Relaxed structures from a DFT study of Ti(NH)Br4 adsorbed on N/Ti-terminated TiN(100)

They can include metastable forms and reference structures, such as a clean host or a free molecule. Learned potentials proposed many of the starting structures, and made any amorphous part.

A slab (Br4HN49Ti49), relaxed in rev-vdW-DF2 with the first 48 atoms held:
103
Lattice="10.7848 0 0 -4.148 9.9552 0 0 0 25" pbc="T T F"
N 0.01 0 6
Ti 2.084 0.415 6
N 4.158 0.83 6
Ti 6.232 1.244 6
N 8.306 1.659 6
Ti -0.405 2.074 6
N 1.669 2.489 6
Ti 3.743 2.904 6
N 5.817 3.318 6
Ti 7.891 3.733 6
N -0.82 4.148 6
Ti 1.254 4.563 6
N 3.328 4.978 6
Ti 5.402 5.392 6
N 7.476 5.807 6
Ti -1.234 6.222 6
N 0.84 6.637 6
Ti 2.914 7.052 6
N 4.988 7.466 6
Ti 7.062 7.881 6
N -1.649 8.296 6
Ti 0.425 8.711 6
N 2.499 9.126 6
Ti 4.573 9.54 6
Ti 0.01 0 8.115
N 2.084 0.415 8.115
Ti 4.158 0.83 8.115
N 6.232 1.244 8.115
Ti 8.306 1.659 8.115
N -0.405 2.074 8.115
Ti 1.669 2.489 8.115
N 3.743 2.904 8.115
Ti 5.817 3.318 8.115
N 7.891 3.733 8.115
Ti -0.82 4.148 8.115
N 1.254 4.563 8.115
Ti 3.328 4.978 8.115
N 5.402 5.392 8.115
Ti 7.476 5.807 8.115
N -1.234 6.222 8.115
Ti 0.84 6.637 8.115
N 2.914 7.052 8.115
Ti 4.988 7.466 8.115
N 7.062 7.881 8.115
Ti -1.649 8.296 8.115
N 0.425 8.711 8.115
Ti 2.499 9.126 8.115
N 4.573 9.54 8.115
N 0.007 0 10.243
Ti 2.094 0.41 10.213
N 4.159 0.831 10.246
Ti 6.235 1.216 10.219
N 8.306 1.655 10.244
Ti -0.406 2.073 10.221
N 1.669 2.492 10.244
Ti 3.738 2.942 10.227
N 5.815 3.32 10.243
Ti 7.881 3.735 10.214
N -0.816 4.148 10.244
Ti 1.281 4.591 10.217
Ti 5.359 5.413 10.214
N 7.472 5.806 10.241
Ti -1.21 6.229 10.214
Ti 7.039 7.876 10.215
N -1.645 8.297 10.24
Ti 0.464 8.689 10.221
Ti 4.551 9.513 10.223
N 3.325 4.986 10.264
N 0.85 6.637 10.261
N 4.978 7.466 10.261
N 2.503 9.112 10.274
Ti 2.916 7.042 10.382
Ti 0.018 0.011 12.233
Ti 4.153 0.829 12.234
Ti 8.311 1.663 12.238
Ti 1.662 2.481 12.233
Ti 5.827 3.316 12.228
Ti -0.831 4.135 12.233
Ti 7.485 5.802 12.225
Ti -1.655 8.304 12.225
N 6.228 1.272 12.318
N 1.231 4.536 12.31
N 5.429 5.38 12.305
N -1.268 6.215 12.307
N 7.096 7.89 12.307
N 0.408 8.722 12.322
N 4.589 9.561 12.326
N 2.086 0.415 12.373
N -0.404 2.074 12.378
N 3.748 2.88 12.364
N 7.888 3.734 12.374
Ti 0.787 6.629 12.373
Ti 5.039 7.483 12.372
Ti 2.492 9.168 12.407
Ti 3.335 4.942 12.504
N 2.915 7.047 12.575
N 3.327 4.998 14.462
Ti 2.968 6.782 14.797
Br 0.388 6.517 14.935
Br 5.451 7.53 14.935
Br 2.423 9.511 14.974
H 3.48 4.265 15.159
Br 3.01 6.572 17.224

A slab (Br4HN49Ti49), relaxed in rev-vdW-DF2 with the first 48 atoms held:
103
Lattice="10.7848 0 0 -4.148 9.9552 0 0 0 25" pbc="T T F"
N 0.01 0 6
Ti 2.084 0.415 6
N 4.158 0.83 6
Ti 6.232 1.244 6
N 8.306 1.659 6
Ti -0.405 2.074 6
N 1.669 2.489 6
Ti 3.743 2.904 6
N 5.817 3.318 6
Ti 7.891 3.733 6
N -0.82 4.148 6
Ti 1.254 4.563 6
N 3.328 4.978 6
Ti 5.402 5.392 6
N 7.476 5.807 6
Ti -1.234 6.222 6
N 0.84 6.637 6
Ti 2.914 7.052 6
N 4.988 7.466 6
Ti 7.062 7.881 6
N -1.649 8.296 6
Ti 0.425 8.711 6
N 2.499 9.126 6
Ti 4.573 9.54 6
Ti 0.01 0 8.115
N 2.084 0.415 8.115
Ti 4.158 0.83 8.115
N 6.232 1.244 8.115
Ti 8.306 1.659 8.115
N -0.405 2.074 8.115
Ti 1.669 2.489 8.115
N 3.743 2.904 8.115
Ti 5.817 3.318 8.115
N 7.891 3.733 8.115
Ti -0.82 4.148 8.115
N 1.254 4.563 8.115
Ti 3.328 4.978 8.115
N 5.402 5.392 8.115
Ti 7.476 5.807 8.115
N -1.234 6.222 8.115
Ti 0.84 6.637 8.115
N 2.914 7.052 8.115
Ti 4.988 7.466 8.115
N 7.062 7.881 8.115
Ti -1.649 8.296 8.115
N 0.425 8.711 8.115
Ti 2.499 9.126 8.115
N 4.573 9.54 8.115
N 0.007 0.001 10.242
Ti 2.103 0.42 10.219
Ti -0.423 2.069 10.219
N 1.672 2.488 10.242
Ti 3.772 2.884 10.226
Ti 7.876 3.71 10.228
N -0.822 4.147 10.245
Ti 1.26 4.559 10.22
N 3.33 4.975 10.242
Ti 5.405 5.373 10.219
N 7.477 5.804 10.245
Ti -1.234 6.222 10.223
N 0.839 6.64 10.245
Ti 2.911 7.071 10.219
N 4.986 7.469 10.242
Ti 7.056 7.885 10.22
N -1.646 8.297 10.245
Ti 0.441 8.735 10.228
Ti 4.544 9.56 10.226
N 4.166 0.83 10.262
Ti 6.232 1.244 10.284
N 8.298 1.659 10.262
N 5.82 3.311 10.262
N 2.496 9.133 10.262
Ti 1.671 2.491 12.233
Ti -0.816 4.151 12.239
Ti 3.327 4.976 12.233
Ti 7.478 5.812 12.239
Ti 0.838 6.632 12.239
Ti 4.989 7.468 12.233
Ti -1.652 8.293 12.239
Ti -4.139 9.953 12.233
N 2.061 0.41 12.326
N -0.382 2.079 12.326
N 3.729 2.913 12.331
N 7.904 3.751 12.334
N 5.399 5.415 12.326
N 2.918 7.029 12.326
N 0.413 8.693 12.334
N 4.587 9.531 12.331
Ti 4.14 0.825 12.358
N 6.232 1.244 12.44
Ti 8.325 1.664 12.358
Ti 5.815 3.337 12.358
N 1.256 4.562 12.377
N -1.234 6.222 12.379
N 7.06 7.882 12.377
Ti 2.502 9.107 12.358
Br 3.752 0.749 15.005
Br 8.713 1.74 15.005
Br 5.736 3.725 15.005
Br 2.581 8.72 15.005
Ti 6.232 1.244 15.538
N 6.232 1.245 17.205
H 6.232 1.245 18.227
